Relaxed crystal structures

Ti2Fe4GeSb (P4/mmm), relaxed in r2SCAN:
{"group": "P4/mmm", "cell": {"a": 4.187, "c": 6.008}, "sites": [["Ge", "1a", 0, 0, 0], ["Sb", "1d", 0.5, 0.5, 0.5], ["Ti", "1c", 0.5, 0.5, 0], ["Ti", "1b", 0, 0, 0.5], ["Fe", "4i", 0, 0.5, 0.2418]]}

Ti2Fe2Ir2GaGe (P-4m2), relaxed in r2SCAN:
{"group": "P-4m2", "cell": {"a": 4.289, "c": 5.882}, "sites": [["Ge", "1a", 0, 0, 0], ["Ga", "1c", 0.5, 0.5, 0.5], ["Ti", "1b", 0.5, 0.5, 0], ["Ti", "1d", 0, 0, 0.5], ["Fe", "2g", 0, 0.5, 0.2486], ["Ir", "2g", 0, 0.5, 0.7512]]}

Ti3Fe3Ir3Ga2Ge (Imm2), relaxed in r2SCAN:
{"group": "Imm2", "cell": {"a": 4.171, "b": 12.502, "c": 6.172}, "sites": [["Ge", "2a", 0, 0, 0], ["Ga", "4d", 0, 0.3336, 0.0005], ["Ti", "2a", 0, 0, 0.5004], ["Ti", "4d", 0, 0.332, 0.4999], ["Fe", "2b", 0, 0.5, 0.253], ["Fe", "4d", 0, 0.1657, 0.2479], ["Ir", "2b", 0, 0.5, 0.7487], ["Ir", "4d", 0, 0.1661, 0.7514]]}

Ti2Mn3Ge (P63/mmc), relaxed in r2SCAN:
{"group": "P6_3/mmc", "cell": {"a": 4.919, "c": 8.116}, "sites": [["Ti", "4f", "1/3", "2/3", 0.0634], ["Ge", "2a", 0, 0, 0], ["Mn", "6h", 0.8271, 0.6542, 0.25]]}

Ti4Mn6GeSi (P-3m1), relaxed in r2SCAN:
{"group": "P-3m1", "cell": {"a": 4.882, "c": 8.041}, "sites": [["Ti", "2d", "1/3", "2/3", 0.0634], ["Ti", "2d", "1/3", "2/3", 0.4382], ["Ge", "1a", 0, 0, 0], ["Si", "1b", 0, 0, 0.5], ["Mn", "6i", 0.828, 0.656, 0.2533]]}

ScTiMn3Ge (P63mc), relaxed in PBEsol:
{"group": "P6_3mc", "cell": {"a": 4.819, "c": 7.948}, "sites": [["Sc", "2b", "1/3", "2/3", 0.061], ["Ti", "2b", "1/3", "2/3", 0.4244], ["Ge", "2a", 0, 0, -0.0055], ["Mn", "6c", 0.8226, 0.6452, 0.2446]]}

Ti4Mn6AlGe (P-3m1), relaxed in r2SCAN:
{"group": "P-3m1", "cell": {"a": 4.949, "c": 8.116}, "sites": [["Ti", "2d", "1/3", "2/3", 0.0628], ["Ti", "2d", "1/3", "2/3", 0.4321], ["Ge", "1a", 0, 0, 0], ["Al", "1b", 0, 0, 0.5], ["Mn", "6i", 0.8271, 0.6542, 0.2509]]}

Ti4Mn6GeSi (P-3m1), relaxed in PBEsol:
{"group": "P-3m1", "cell": {"a": 4.724, "c": 7.781}, "sites": [["Ti", "2d", "1/3", "2/3", 0.0675], ["Ti", "2d", "1/3", "2/3", 0.4342], ["Ge", "1a", 0, 0, 0], ["Si", "1b", 0, 0, 0.5], ["Mn", "6i", 0.8246, 0.6492, 0.2529]]}

Ti4Mn6AlGe (P-3m1), relaxed in PBEsol:
{"group": "P-3m1", "cell": {"a": 4.739, "c": 7.877}, "sites": [["Ti", "2d", "1/3", "2/3", 0.0664], ["Ti", "2d", "1/3", "2/3", 0.4315], ["Ge", "1a", 0, 0, 0], ["Al", "1b", 0, 0, 0.5], ["Mn", "6i", 0.8237, 0.6474, 0.2488]]}

Ti4Mn6AlGe (I4mm), relaxed in r2SCAN:
{"group": "I4mm", "cell": {"a": 4.278, "c": 18.615}, "sites": [["Ge", "2a", 0, 0, 0], ["Ti", "2a", 0, 0, 0.1689], ["Al", "2a", 0, 0, 0.3339], ["Ti", "2a", 0, 0, 0.4987], ["Ti", "2a", 0, 0, 0.6683], ["Ti", "2a", 0, 0, 0.8349], ["Mn", "4b", 0, 0.5, 0.0832], ["Mn", "4b", 0, 0.5, 0.2519], ["Mn", "4b", 0, 0.5, 0.417]]}

Ti4Mn6AlGe (Amm2), relaxed in r2SCAN:
{"group": "Amm2", "cell": {"a": 7.831, "b": 5.089, "c": 8.767}, "sites": [["Ti", "4c", 0.1828, 0, 0.3333], ["Ti", "4c", 0.3158, 0, 0.6662], ["Mn", "4c", 0.2499, 0, -0.0025], ["Mn", "4d", 0, 0.2462, 0.5754], ["Mn", "4e", 0.5, 0.2462, 0.4246], ["Ge", "2a", 0, 0, 0.8168], ["Al", "2b", 0.5, 0, 0.1816]]}

Ti4Mn6AlGe (R-3m), relaxed in r2SCAN:
{"group": "R-3m", "cell": {"a": 4.942, "c": 24.672}, "sites": [["Ti", "6c", 0, 0, 0.1897], ["Ti", "6c", 0, 0, 0.3126], ["Ge", "3a", 0, 0, 0], ["Al", "3b", 0, 0, 0.5], ["Mn", "18h", 0.5001, 0.4999, 0.2495]]}
